Relaxed crystal structures

CaHfO3 (Pnma), relaxed in PBE0:
{"group": "Pnma", "cell": {"a": 5.735, "b": 7.978, "c": 5.562}, "sites": [["Ca", "4c", 0.0489, 0.25, 0.4872], ["Hf", "4a", 0, 0, 0], ["O", "4c", 0.4613, 0.25, 0.6035], ["O", "8d", 0.2017, 0.5548, 0.6993]]}

Ca16Hf15TeO48 (P1), relaxed in PBE0:
{"group": "P1", "cell": {"a": 11.488, "b": 9.742, "c": 11.139, "alpha": 55.18, "beta": 90.01, "gamma": 90.06}, "sites": [["Te", "1a", 0.9955, 1.0092, 0.9998], ["Hf", "1a", 0.4983, -0.0009, 0], ["Hf", "1a", -0.0001, 0.0002, 0.4993], ["Hf", "1a", 0.5003, 0.0004, 0.4993], ["Hf", "1a", 0.2495, 0, 0.2508], ["Hf", "1a", 0.7475, 0.0007, 0.7485], ["Hf", "1a", 0.2502, -0.001, 0.7496], ["Hf", "1a", 0.7479, -0.001, 0.2518], ["Hf", "1a", 0.0006, 0.498, 0.2547], ["Hf", "1a", -0.0002, 0.5027, 0.7513], ["Hf", "1a", 0.4991, 0.4998, 0.25], ["Hf", "1a", 0.5, 0.5012, 0.7493], ["Hf", "1a", 0.2507, 0.5002, 0.001], ["Hf", "1a", 0.7498, 0.4994, 0.002], ["Hf", "1a", 0.249, 0.4983, 0.5], ["Hf", "1a", 0.7497, 0.4995, 0.4992], ["Ca", "1a", 0.0266, 0.258, 0.1182], ["Ca", "1a", 0.5234, 0.2491, 0.1179], ["Ca", "1a", 0.0266, 0.2436, 0.62], ["Ca", "1a", 0.5224, 0.2494, 0.6198], ["Ca", "1a", 0.2761, 0.2537, 0.8797], ["Ca", "1a", 0.7678, 0.2486, 0.8796], ["Ca", "1a", 0.2753, 0.2466, 0.3835], ["Ca", "1a", 0.7745, 0.2515, 0.3815], ["Ca", "1a", 0.9752, 0.7481, 0.8823], ["Ca", "1a", 0.4756, 0.749, 0.8813], ["Ca", "1a", 0.9761, 0.7445, 0.3891], ["Ca", "1a", 0.4742, 0.7481, 0.3818], ["Ca", "1a", 0.7229, 0.7478, 0.1198], ["Ca", "1a", 0.2229, 0.7508, 0.1177], ["Ca", "1a", 0.7259, 0.7478, 0.6208], ["Ca", "1a", 0.2263, 0.7509, 0.6183], ["O", "1a", 0.1477, 0.0691, 0.0689], ["O", "1a", 0.8384, 0.9566, 0.9272], ["O", "1a", 0.8971, 0.0702, 0.1155], ["O", "1a", 0.0996, 0.9461, 0.8645], ["O", "1a", 0.9784, 0.2457, 0.8264], ["O", "1a", 0.0283, 0.7287, 0.2023], ["O", "1a", 0.6467, 0.0543, 0.0741], ["O", "1a", 0.1507, 0.0508, 0.5708], ["O", "1a", 0.6492, 0.0551, 0.57], ["O", "1a", 0.349, 0.9456, 0.9281], ["O", "1a", 0.8508, 0.9421, 0.428], ["O", "1a", 0.3514, 0.9452, 0.4265], ["O", "1a", 0.3971, 0.0549, 0.1219], ["O", "1a", 0.8988, 0.0502, 0.6258], ["O", "1a", 0.3995, 0.0554, 0.6204], ["O", "1a", 0.5965, 0.948, 0.8731], ["O", "1a", 0.1011, 0.9425, 0.3786], ["O", "1a", 0.6007, 0.9441, 0.3765], ["O", "1a", 0.4822, 0.2507, 0.8244], ["O", "1a", 0.9794, 0.2457, 0.3258], ["O", "1a", 0.4812, 0.2504, 0.3224], ["O", "1a", 0.5187, 0.7504, 0.1761], ["O", "1a", 0.0183, 0.7479, 0.6768], ["O", "1a", 0.5195, 0.7507, 0.6758], ["O", "1a", 0.2325, 0.2503, 0.1782], ["O", "1a", 0.7297, 0.2499, 0.1775], ["O", "1a", 0.2328, 0.2486, 0.678], ["O", "1a", 0.7269, 0.2512, 0.6738], ["O", "1a", 0.7679, 0.7504, 0.8254], ["O", "1a", 0.2713, 0.7486, 0.8235], ["O", "1a", 0.7717, 0.7509, 0.3217], ["O", "1a", 0.2686, 0.7494, 0.3236], ["O", "1a", 0.3992, 0.4453, 0.9277], ["O", "1a", 0.8998, 0.4495, 0.9274], ["O", "1a", 0.3993, 0.4463, 0.4276], ["O", "1a", 0.8964, 0.4354, 0.4326], ["O", "1a", 0.6011, 0.556, 0.0725], ["O", "1a", 0.1008, 0.5516, 0.0749], ["O", "1a", 0.6016, 0.5562, 0.5723], ["O", "1a", 0.1012, 0.5497, 0.5769], ["O", "1a", 0.1483, 0.4457, 0.8784], ["O", "1a", 0.6492, 0.4469, 0.877], ["O", "1a", 0.1491, 0.4307, 0.3869], ["O", "1a", 0.6488, 0.4486, 0.3746], ["O", "1a", 0.8518, 0.5558, 0.1236], ["O", "1a", 0.3507, 0.5566, 0.1226], ["O", "1a", 0.8515, 0.5511, 0.6247], ["O", "1a", 0.351, 0.5535, 0.6236]]}

Ca16Hf15TeO48 (P-1), relaxed in PBEsol:
{"group": "P-1", "cell": {"a": 9.693, "b": 9.693, "c": 11.458, "alpha": 89.98, "beta": 89.96, "gamma": 69.72}, "sites": [["Ca", "2i", 0.1146, 0.6353, 0.526], ["Ca", "2i", 0.1179, 0.1319, 0.2244], ["Ca", "2i", 0.1185, 0.1323, 0.7247], ["Ca", "2i", 0.1188, 0.6311, 0.0253], ["Ca", "2i", 0.3796, 0.3667, 0.778], ["Ca", "2i", 0.3817, 0.3693, 0.2736], ["Ca", "2i", 0.3819, 0.8678, 0.975], ["Ca", "2i", 0.3822, 0.8727, 0.4727], ["Hf", "1a", 0, 0, 0], ["Hf", "1b", 0, 0, 0.5], ["Hf", "1e", 0.5, 0.5, 0], ["Hf", "2i", 0.0003, 0.5, 0.7497], ["Hf", "2i", 0.2493, 0.2494, 0.4998], ["Hf", "2i", 0.2487, 0.7513, 0.2488], ["Hf", "2i", 0.2491, 0.7508, 0.751], ["Hf", "2i", 0.2496, 0.2495, 0.0006], ["Hf", "2i", 0.4996, 1, 0.7507], ["Te", "1h", 0.5, 0.5, 0.5], ["O", "2i", 0.0698, 0.873, 0.1491], ["O", "2i", 0.0712, 0.3705, 0.6019], ["O", "2i", 0.071, 0.3723, 0.1009], ["O", "2i", 0.0705, 0.8736, 0.65], ["O", "2i", 0.1196, 0.3204, 0.351], ["O", "2i", 0.1218, 0.8211, 0.8998], ["O", "2i", 0.1234, 0.8215, 0.3992], ["O", "2i", 0.1242, 0.322, 0.8507], ["O", "2i", 0.1768, 0.0726, 0.5198], ["O", "2i", 0.1767, 0.5727, 0.2292], ["O", "2i", 0.1781, 0.0718, 0.0199], ["O", "2i", 0.1791, 0.5719, 0.7295], ["O", "2i", 0.3118, 0.431, 0.475], ["O", "2i", 0.3216, 0.9287, 0.2678], ["O", "2i", 0.3216, 0.929, 0.7716], ["O", "2i", 0.3226, 0.427, 0.9814], ["O", "2i", 0.3753, 0.6791, 0.0989], ["O", "2i", 0.3761, 0.6898, 0.6017], ["O", "2i", 0.3776, 0.1791, 0.1496], ["O", "2i", 0.3775, 0.1786, 0.6489], ["O", "2i", 0.4276, 0.1246, 0.4001], ["O", "2i", 0.4281, 0.6273, 0.8508], ["O", "2i", 0.4288, 0.1281, 0.8995], ["O", "2i", 0.4311, 0.6298, 0.3441]]}

Ca16Hf15PoO48 (P-1), relaxed in PBE0:
{"group": "P-1", "cell": {"a": 9.751, "b": 9.754, "c": 11.507, "alpha": 89.93, "beta": 89.9, "gamma": 69.74}, "sites": [["Ca", "2i", 0.1127, 0.6362, 0.5252], ["Ca", "2i", 0.1177, 0.1313, 0.2252], ["Ca", "2i", 0.1185, 0.1324, 0.7257], ["Ca", "2i", 0.1198, 0.6307, 0.0241], ["Ca", "2i", 0.3785, 0.3663, 0.7782], ["Ca", "2i", 0.3798, 0.3695, 0.2704], ["Ca", "2i", 0.3814, 0.8681, 0.9762], ["Ca", "2i", 0.3811, 0.8764, 0.4736], ["Hf", "1a", 0, 0, 0], ["Hf", "1b", 0, 0, 0.5], ["Hf", "1e", 0.5, 0.5, 0], ["Hf", "2i", 0.0007, 0.5001, 0.7498], ["Hf", "2i", 0.2495, 0.2493, 0.0006], ["Hf", "2i", 0.2486, 0.2499, 0.4995], ["Hf", "2i", 0.2486, 0.7519, 0.2482], ["Hf", "2i", 0.2491, 0.7517, 0.7512], ["Hf", "2i", 0.4994, 0.0003, 0.7509], ["Po", "1h", 0.5, 0.5, 0.5], ["O", "2i", 0.0706, 0.8737, 0.1486], ["O", "2i", 0.0715, 0.8744, 0.6498], ["O", "2i", 0.0723, 0.3706, 0.6027], ["O", "2i", 0.0723, 0.3724, 0.1014], ["O", "2i", 0.1185, 0.3211, 0.3513], ["O", "2i", 0.1218, 0.8226, 0.8995], ["O", "2i", 0.1244, 0.8227, 0.3989], ["O", "2i", 0.1255, 0.3235, 0.851], ["O", "2i", 0.1744, 0.0749, 0.5194], ["O", "2i", 0.1745, 0.5745, 0.2292], ["O", "2i", 0.1768, 0.0732, 0.0193], ["O", "2i", 0.1784, 0.5734, 0.7298], ["O", "2i", 0.3092, 0.4304, 0.474], ["O", "2i", 0.3225, 0.9279, 0.2666], ["O", "2i", 0.3226, 0.9288, 0.7721], ["O", "2i", 0.3243, 0.4253, 0.9823], ["O", "2i", 0.3735, 0.6781, 0.0981], ["O", "2i", 0.3749, 0.6932, 0.6029], ["O", "2i", 0.3775, 0.1771, 0.6479], ["O", "2i", 0.3777, 0.1774, 0.1488], ["O", "2i", 0.4255, 0.1236, 0.3996], ["O", "2i", 0.427, 0.627, 0.8511], ["O", "2i", 0.4276, 0.1287, 0.8988], ["O", "2i", 0.4302, 0.6308, 0.3411]]}
